Relaxed structures from a DFT study of cyclo[CH(SiH)CHCHCHCH] adsorbed on Si-terminated hexagonal MoSi2(10-11)

They can include metastable forms and reference structures, such as a clean host or a free molecule. Learned potentials proposed many of the starting structures, and made any amorphous part.

A slab (C5H6Mo18Si43), relaxed in rev-vdW-DF2 with the first 27 atoms held:
72
Lattice="10.3614 0 0 -1.1248 10.3002 0 0 0 22.5" pbc="T T F"
Si 4.466 0.665 6
Si 9.451 2.389 6.018
Si 7.545 4.098 6
Si 2.169 5.822 6.018
Si 0.262 7.532 6
Si 5.248 9.255 6.018
Si 1.502 1.751 6.596
Si 4.58 5.184 6.596
Si 7.659 8.617 6.596
Si 7.383 1.099 7.139
Mo 5.476 2.832 7.148
Si 0.1 4.532 7.139
Mo 8.555 6.265 7.148
Si 3.179 7.965 7.139
Mo 1.273 9.699 7.148
Mo 9.818 0.487 7.717
Mo 2.536 3.92 7.717
Mo 5.614 7.354 7.717
Si 3.408 1.566 8.296
Mo 8.417 3.292 8.287
Si 6.487 4.999 8.296
Mo 1.134 6.726 8.287
Si -0.796 8.433 8.296
Mo 4.213 10.159 8.287
Si 0.491 2.657 8.839
Si 3.57 6.09 8.839
Si 6.649 9.524 8.839
Si 7.54 7.257 9.342
Si 1.383 0.367 9.377
Si 6.364 2.114 9.412
Si 4.468 3.807 9.376
Si 9.448 5.502 9.411
Si 2.155 8.965 9.421
Si 8.76 1.476 10.072
Si 1.494 4.906 10.063
Si 4.555 8.335 10.066
Mo 2.334 2.556 10.491
Mo 5.451 5.987 10.504
Si 0.077 7.676 10.538
Si 4.253 0.835 10.566
Si 7.346 4.256 10.601
Mo 8.481 9.407 10.576
Mo 6.652 0.21 11.146
Mo 9.78 3.61 11.165
Mo 2.506 7.046 11.17
Mo 5.246 3.036 11.607
Mo 8.364 6.468 11.595
Mo 1.048 9.894 11.612
Si 0.334 1.283 11.837
Si 6.444 8.145 11.793
Si 3.354 4.683 11.857
Si 7.64 2.385 12.247
Si 0.415 5.811 12.215
Si 3.449 9.306 12.226
Si 8.619 0.158 12.752
Si 3.215 1.714 12.825
Si 4.519 6.95 12.801
Si -0.825 8.469 12.804
Si 1.464 3.46 12.865
Si 6.003 5.069 12.932
Si 8.005 5.953 13.989
C 8.82 8.724 14.611
C 7.778 9.883 14.582
H 8.517 4.767 14.766
H 9.261 0.488 15.105
C 8.068 7.485 15.196
H -0.684 8.991 15.248
C 6.553 9.305 15.212
H 5.633 9.878 15.342
C 6.718 8.018 15.559
H 5.951 7.398 16.026
H 8.597 7.083 16.081

A slab (C5H6Mo18Si43), relaxed in rev-vdW-DF2 with the first 27 atoms held:
72
Lattice="10.3614 0 0 -1.1248 10.3002 0 0 0 22.5" pbc="T T F"
Si 4.466 0.665 6
Si 9.451 2.389 6.018
Si 7.545 4.098 6
Si 2.169 5.822 6.018
Si 0.262 7.532 6
Si 5.248 9.255 6.018
Si 1.502 1.751 6.596
Si 4.58 5.184 6.596
Si 7.659 8.617 6.596
Si 7.383 1.099 7.139
Mo 5.476 2.832 7.148
Si 0.1 4.532 7.139
Mo 8.555 6.265 7.148
Si 3.179 7.965 7.139
Mo 1.273 9.699 7.148
Mo 9.818 0.487 7.717
Mo 2.536 3.92 7.717
Mo 5.614 7.354 7.717
Si 3.408 1.566 8.296
Mo 8.417 3.292 8.287
Si 6.487 4.999 8.296
Mo 1.134 6.726 8.287
Si -0.796 8.433 8.296
Mo 4.213 10.159 8.287
Si 0.491 2.657 8.839
Si 3.57 6.09 8.839
Si 6.649 9.524 8.839
Si 1.384 0.369 9.365
Si 6.367 2.087 9.429
Si 4.47 3.802 9.357
Si 9.443 5.546 9.41
Si 7.552 7.246 9.368
Si 2.158 8.948 9.415
Si 8.769 1.486 10.095
Si 1.497 4.917 10.056
Si 4.595 8.329 10.071
Si 4.235 0.798 10.532
Mo 2.339 2.554 10.478
Mo 5.469 5.968 10.529
Mo 8.479 9.431 10.489
Si 7.342 4.26 10.633
Si 0.068 7.698 10.573
Mo 9.819 3.667 11.11
Mo 2.525 7.045 11.17
Mo 6.68 0.233 11.31
Mo 5.205 2.97 11.577
Mo 8.383 6.505 11.576
Mo 1.04 9.911 11.592
Si 3.352 4.685 11.847
Si 0.262 1.272 11.853
Si 6.469 8.144 11.857
Si 0.4 5.85 12.213
Si 3.418 9.214 12.171
Si 7.72 2.539 12.312
Si 3.019 1.673 12.809
Si 1.481 3.497 12.829
Si 9.404 8.605 12.805
Si 8.784 0.01 12.875
Si 4.578 6.893 12.886
Si 5.805 4.873 12.986
Si 5.593 1.216 13.523
C 7.688 3.046 14.178
H 4.738 0.299 14.387
C 7.08 4.458 14.433
H 8.705 2.991 14.6
H 7.826 5.248 14.606
C 6.723 2.058 14.876
H 7.249 1.237 15.395
C 6.123 4.229 15.571
C 5.912 2.918 15.792
H 5.617 5.048 16.084
H 5.217 2.511 16.529

A slab (C5H6Mo18Si43), relaxed in rev-vdW-DF2 with the first 27 atoms held:
72
Lattice="10.3614 0 0 -1.1248 10.3002 0 0 0 22.5" pbc="T T F"
Si 4.466 0.665 6
Si 9.451 2.389 6.018
Si 7.545 4.098 6
Si 2.169 5.822 6.018
Si 0.262 7.532 6
Si 5.248 9.255 6.018
Si 1.502 1.751 6.596
Si 4.58 5.184 6.596
Si 7.659 8.617 6.596
Si 7.383 1.099 7.139
Mo 5.476 2.832 7.148
Si 0.1 4.532 7.139
Mo 8.555 6.265 7.148
Si 3.179 7.965 7.139
Mo 1.273 9.699 7.148
Mo 9.818 0.487 7.717
Mo 2.536 3.92 7.717
Mo 5.614 7.354 7.717
Si 3.408 1.566 8.296
Mo 8.417 3.292 8.287
Si 6.487 4.999 8.296
Mo 1.134 6.726 8.287
Si -0.796 8.433 8.296
Mo 4.213 10.159 8.287
Si 0.491 2.657 8.839
Si 3.57 6.09 8.839
Si 6.649 9.524 8.839
Si 4.448 3.796 9.35
Si 1.391 0.371 9.38
Si 6.387 2.095 9.407
Si 9.436 5.55 9.419
Si 7.542 7.239 9.381
Si 2.155 8.955 9.42
Si 8.786 1.466 10.051
Si 1.471 4.91 10.066
Si 4.567 8.322 10.075
Si 4.297 0.814 10.508
Mo 5.421 5.951 10.529
Mo 8.499 9.421 10.483
Mo 2.35 2.541 10.577
Si 7.343 4.267 10.603
Si 0.071 7.699 10.589
Mo 6.71 0.174 11.145
Mo 9.744 3.636 11.134
Mo 2.495 7.06 11.183
Mo 5.283 3.018 11.613
Mo 8.338 6.495 11.612
Mo 1.07 9.909 11.609
Si 0.288 1.251 11.84
Si 3.378 4.695 11.798
Si 6.475 8.156 11.851
Si 7.704 2.338 12.183
Si 0.358 5.826 12.249
Si 3.462 9.325 12.232
Si 3.45 1.596 12.803
Si 1.335 3.579 12.753
Si 4.496 6.941 12.814
Si 9.387 8.609 12.826
Si 8.768 0.01 12.856
Si 6.318 5.363 12.925
Si 5.628 3.299 14.037
C 3.007 2.179 14.609
C 1.734 3.08 14.582
H 6.884 3.013 14.834
H 0.842 2.584 14.999
H 2.817 1.261 15.188
C 4.131 3.031 15.267
C 2.143 4.31 15.332
H 1.459 5.141 15.512
C 3.438 4.287 15.69
H 4.6 2.512 16.122
H 3.951 5.093 16.217

A slab (C5H6Mo18Si43), relaxed in rev-vdW-DF2 with the first 27 atoms held:
72
Lattice="10.3614 0 0 -1.1248 10.3002 0 0 0 22.5" pbc="T T F"
Si 4.466 0.665 6
Si 9.451 2.389 6.018
Si 7.545 4.098 6
Si 2.169 5.822 6.018
Si 0.262 7.532 6
Si 5.248 9.255 6.018
Si 1.502 1.751 6.596
Si 4.58 5.184 6.596
Si 7.659 8.617 6.596
Si 7.383 1.099 7.139
Mo 5.476 2.832 7.148
Si 0.1 4.532 7.139
Mo 8.555 6.265 7.148
Si 3.179 7.965 7.139
Mo 1.273 9.699 7.148
Mo 9.818 0.487 7.717
Mo 2.536 3.92 7.717
Mo 5.614 7.354 7.717
Si 3.408 1.566 8.296
Mo 8.417 3.292 8.287
Si 6.487 4.999 8.296
Mo 1.134 6.726 8.287
Si -0.796 8.433 8.296
Mo 4.213 10.159 8.287
Si 0.491 2.657 8.839
Si 3.57 6.09 8.839
Si 6.649 9.524 8.839
Si 1.384 0.357 9.398
Si 6.368 2.099 9.417
Si 4.469 3.798 9.389
Si 9.448 5.526 9.419
Si 7.545 7.234 9.371
Si 2.168 8.978 9.441
Si 1.507 4.885 10.048
Si 8.8 1.48 10.069
Si 4.571 8.337 10.054
Mo 2.347 2.531 10.493
Si 7.371 4.246 10.533
Si 0.036 7.688 10.549
Mo 8.518 9.42 10.479
Si 4.284 0.814 10.607
Mo 5.396 5.978 10.55
Mo 6.759 0.207 11.107
Mo 9.796 3.612 11.185
Mo 2.455 7.071 11.171
Mo 5.267 3.031 11.631
Mo 8.34 6.481 11.611
Mo 1.107 9.855 11.684
Si 0.37 1.263 11.849
Si 3.353 4.676 11.842
Si 6.426 8.142 11.818
Si 7.681 2.405 12.218
Si 0.362 5.778 12.164
Si 3.637 9.461 12.421
Si 6.523 5.008 12.746
Si 4.414 6.973 12.723
Si 8.803 0.076 12.81
Si 3.161 1.716 12.837
Si 9.239 8.578 12.821
Si 1.51 3.464 12.87
Si 1.592 7.884 13.429
H 0.6 6.99 14.188
C 3.745 9.437 14.438
H 4.34 0.049 14.744
C 4.2 7.115 14.664
C 3.01 8.121 14.735
C 5.099 9.242 15.014
H 4.027 6.141 15.141
C 5.362 7.927 15.161
H 5.793 10.059 15.216
H 6.309 7.49 15.482
H 2.588 8.118 15.759

A slab (C5H6Mo18Si43), relaxed in rev-vdW-DF2 with the first 27 atoms held:
72
Lattice="10.3614 0 0 -1.1248 10.3002 0 0 0 22.5" pbc="T T F"
Si 4.466 0.665 6
Si 9.451 2.389 6.018
Si 7.545 4.098 6
Si 2.169 5.822 6.018
Si 0.262 7.532 6
Si 5.248 9.255 6.018
Si 1.502 1.751 6.596
Si 4.58 5.184 6.596
Si 7.659 8.617 6.596
Si 7.383 1.099 7.139
Mo 5.476 2.832 7.148
Si 0.1 4.532 7.139
Mo 8.555 6.265 7.148
Si 3.179 7.965 7.139
Mo 1.273 9.699 7.148
Mo 9.818 0.487 7.717
Mo 2.536 3.92 7.717
Mo 5.614 7.354 7.717
Si 3.408 1.566 8.296
Mo 8.417 3.292 8.287
Si 6.487 4.999 8.296
Mo 1.134 6.726 8.287
Si -0.796 8.433 8.296
Mo 4.213 10.159 8.287
Si 0.491 2.657 8.839
Si 3.57 6.09 8.839
Si 6.649 9.524 8.839
Si 4.457 3.808 9.338
Si 1.397 0.365 9.37
Si 6.374 2.095 9.418
Si 9.43 5.536 9.421
Si 7.548 7.234 9.374
Si 2.169 8.969 9.422
Si 8.762 1.477 10.074
Si 1.473 4.908 10.063
Si 4.576 8.329 10.079
Mo 2.352 2.55 10.489
Mo 5.432 5.953 10.512
Mo 8.507 9.426 10.486
Si 4.289 0.832 10.57
Si 0.065 7.707 10.591
Si 7.35 4.218 10.652
Mo 9.81 3.625 11.136
Mo 6.725 0.168 11.182
Mo 2.496 7.075 11.177
Mo 5.212 3.062 11.594
Mo 8.35 6.47 11.608
Mo 1.061 9.917 11.626
Si 0.311 1.292 11.756
Si 3.344 4.724 11.794
Si 6.484 8.131 11.869
Si 0.382 5.844 12.221
Si 3.482 9.299 12.24
Si 7.568 2.341 12.326
Si 3.118 1.711 12.839
Si 1.478 3.488 12.81
Si 4.497 6.922 12.806
Si 9.391 8.555 12.844
Si 7.608 10.263 12.839
Si 6.309 5.319 12.892
Si 5.247 3.286 14.031
C 7.994 2.369 14.232
H 8.714 3.173 14.429
C 8.564 0.961 14.545
H 9.552 0.946 15.032
H 4.279 3.862 15.024
C 6.689 2.514 15.056
C 7.478 0.299 15.325
C 6.448 1.127 15.578
H 6.405 9.553 15.635
H 6.816 3.22 15.902
H 5.555 0.849 16.141
